Relaxed structures: Al0.125Ga0.875As/In0.125Al0.0625Ga0.8125As0.1875P0.8125 on GaAs(001)

Each layer is strained to the substrate's lattice, and an alloy is one quasirandom cell.

Bulk In0.125Al0.0625Ga0.8125As0.1875P0.8125, strained in its (001) plane (1 Al, 3 As, 13 Ga, 2 In and 13 P atoms), relaxed in r2SCAN+rVV10:
32
Lattice="7.9917 0 0 0 7.9917 0 0 0 10.8417" pbc="T T T"
Ga 4.021 0.02 0.606
Ga 7.964 0.024 0.607
Ga 0.005 3.971 0.658
In 3.981 3.983 0.669
P 5.997 0.103 1.936
As 1.989 0.007 2.019
P 6.093 3.892 2.022
P 1.892 3.991 2.106
Ga 1.977 2.023 3.447
Ga 6.016 1.988 3.394
Ga 1.935 5.97 3.42
In 6.047 6.009 3.361
P 4.012 2.011 4.743
P 7.977 1.995 4.772
As 3.918 5.978 4.828
P 0.073 5.99 4.854
Ga 7.965 0.015 6.092
Ga 4.028 0.059 6.118
Ga 0.007 3.976 6.14
Al 3.993 3.935 6.166
P 6.016 0.006 7.443
As 1.981 0.019 7.464
P 1.994 3.976 7.487
P 6.002 3.989 7.464
Ga 1.978 2.025 8.828
Ga 6.021 1.992 8.781
Ga 1.983 5.968 8.823
Ga 6.01 6 8.778
P 4.001 1.924 10.057
P 0.003 2.011 10.138
P 4.01 6.073 10.084
P 7.979 5.98 10.163

A superlattice of the two layers (5 Al, 29 As, 39 Ga, 4 In and 19 P atoms), relaxed in r2SCAN:
96
Lattice="7.9917 0 0 0 7.9917 0 0 0 33.2219" pbc="T T T"
Al 0.022 0.016 0.739
Ga 3.975 0.064 0.739
Ga 3.99 3.928 0.744
Ga 0.011 3.968 0.719
As 5.996 0.011 2.121
As 6.002 3.979 2.131
As 1.997 0.032 2.166
As 1.995 3.96 2.152
Ga 2.003 5.99 3.527
Ga 5.989 5.994 3.522
Ga 1.993 1.999 3.594
Al 6 1.991 3.551
As -0.001 5.993 4.938
As 3.997 5.991 4.942
As 4.007 1.998 4.963
As 7.981 1.995 4.977
Ga 3.998 3.999 6.358
Ga 7.99 4.003 6.365
Ga -0.001 7.982 6.368
Ga 3.997 7.986 6.361
As 2.003 3.998 7.765
As 5.989 3.999 7.769
As 2 7.987 7.772
As 5.991 7.987 7.775
Ga 2.001 2.001 9.175
Ga 5.991 2.002 9.177
Ga 2.002 5.989 9.176
Ga 5.99 5.988 9.178
As 0 2.004 10.582
As 3.995 1.999 10.596
As 0 5.985 10.574
As 3.996 5.993 10.589
Ga 0.001 4.001 11.998
Ga 3.995 4.003 12.004
Ga 3.999 7.985 12.004
Al 7.985 7.984 11.964
As 1.996 4.011 13.418
As 5.995 3.999 13.415
As 1.974 7.978 13.376
As 6.017 7.989 13.396
Ga 1.984 1.979 14.778
Al 6.009 1.991 14.807
Ga 1.978 6.016 14.836
Ga 6.012 6 14.825
As 3.982 1.92 16.148
As 0.017 2.009 16.217
As 4 6.08 16.2
As 7.986 5.986 16.288
Ga 4.016 0.03 17.662
Ga 7.964 0.037 17.652
Ga 0.025 3.96 17.697
In 3.961 3.978 17.7
P 5.997 0.112 18.976
P 6.092 3.884 19.036
As 1.985 0.01 19.067
P 1.893 3.988 19.155
Ga 6.016 1.996 20.428
In 6.045 6.003 20.381
Ga 1.976 2.022 20.491
Ga 1.931 5.971 20.461
P 4.014 2.015 21.775
P 7.975 1.999 21.806
P 0.066 5.99 21.883
As 3.921 5.977 21.853
Ga 7.963 0.016 23.118
Ga 4.032 0.06 23.138
Al 3.993 3.937 23.191
Ga 0.006 3.979 23.169
As 1.984 0.02 24.482
P 6.014 0.007 24.463
P 1.995 3.98 24.506
P 6 3.99 24.483
Ga 1.979 2.029 25.843
Ga 6.019 1.993 25.794
Ga 1.983 5.969 25.839
Ga 6.007 6 25.791
P 4.002 1.928 27.07
P 0 2.014 27.146
P 4.011 6.071 27.096
P 7.975 5.98 27.171
Ga 4.023 0.02 28.448
Ga 7.963 0.025 28.447
Ga 0 3.972 28.507
In 3.989 3.985 28.526
P 5.998 0.103 29.773
As 1.99 0.003 29.851
P 6.098 3.897 29.887
P 1.89 3.99 29.94
Ga 6.017 1.977 31.238
Ga 1.932 5.966 31.247
In 6.053 6.024 31.218
Ga 1.974 2.021 31.269
P 4.001 2 32.563
P 7.987 1.977 32.607
P 0.092 6.002 32.703
As 3.907 5.988 32.656
